Relaxed crystal structures

KWO3 (Pm-3m), relaxed in r2SCAN+rVV10:
{"group": "Pm-3m", "cell": {"a": 3.914}, "sites": [["O", "3c", 0, 0.5, 0.5], ["K", "1a", 0, 0, 0], ["W", "1b", 0.5, 0.5, 0.5]]}

KMoO3 (Pm-3m), relaxed in r2SCAN+rVV10:
{"group": "Pm-3m", "cell": {"a": 3.908}, "sites": [["O", "3c", 0, 0.5, 0.5], ["K", "1a", 0, 0, 0], ["Mo", "1b", 0.5, 0.5, 0.5]]}

TlMoO3 (Pm-3m), relaxed in r2SCAN+rVV10:
{"group": "Pm-3m", "cell": {"a": 3.969}, "sites": [["O", "3c", 0, 0.5, 0.5], ["Tl", "1a", 0, 0, 0], ["Mo", "1b", 0.5, 0.5, 0.5]]}

NaMoO3 (Pm-3m), relaxed in r2SCAN+rVV10:
{"group": "Pm-3m", "cell": {"a": 3.858}, "sites": [["O", "3c", 0, 0.5, 0.5], ["Na", "1a", 0, 0, 0], ["Mo", "1b", 0.5, 0.5, 0.5]]}

RbMoO3 (Pm-3m), relaxed in r2SCAN+rVV10:
{"group": "Pm-3m", "cell": {"a": 3.955}, "sites": [["O", "3c", 0, 0.5, 0.5], ["Rb", "1a", 0, 0, 0], ["Mo", "1b", 0.5, 0.5, 0.5]]}

RbWO3 (Pm-3m), relaxed in r2SCAN+rVV10:
{"group": "Pm-3m", "cell": {"a": 3.958}, "sites": [["O", "3c", 0, 0.5, 0.5], ["Rb", "1a", 0, 0, 0], ["W", "1b", 0.5, 0.5, 0.5]]}

KTcO3 (Pm-3m), relaxed in r2SCAN+rVV10:
{"group": "Pm-3m", "cell": {"a": 3.875}, "sites": [["O", "3c", 0, 0.5, 0.5], ["K", "1a", 0, 0, 0], ["Tc", "1b", 0.5, 0.5, 0.5]]}

SrVO3 (Pm-3m), relaxed in r2SCAN+rVV10:
{"group": "Pm-3m", "cell": {"a": 3.83}, "sites": [["O", "3c", 0, 0.5, 0.5], ["Sr", "1a", 0, 0, 0], ["V", "1b", 0.5, 0.5, 0.5]]}

RbTcO3 (Pm-3m), relaxed in r2SCAN+rVV10:
{"group": "Pm-3m", "cell": {"a": 3.926}, "sites": [["O", "3c", 0, 0.5, 0.5], ["Rb", "1a", 0, 0, 0], ["Tc", "1b", 0.5, 0.5, 0.5]]}

RbWO3 (P63/mmc), relaxed in r2SCAN+rVV10:
{"group": "P6_3/mmc", "cell": {"a": 5.82, "c": 9.457}, "sites": [["Rb", "2a", 0, 0, 0], ["Rb", "2c", "1/3", "2/3", 0.25], ["W", "4f", "1/3", "2/3", 0.6076], ["O", "6g", 0.5, 0, 0], ["O", "6h", 0.8115, 0.623, 0.25]]}

RbWO3 (Fd-3m), relaxed in r2SCAN+rVV10:
{"group": "Fd-3m", "origin": 2, "cell": {"a": 10.562}, "sites": [["W", "16c", 0, 0, 0], ["Rb", "16d", 0.5, 0.5, 0.5], ["O", "48f", 0.3088, 0.125, 0.125]]}
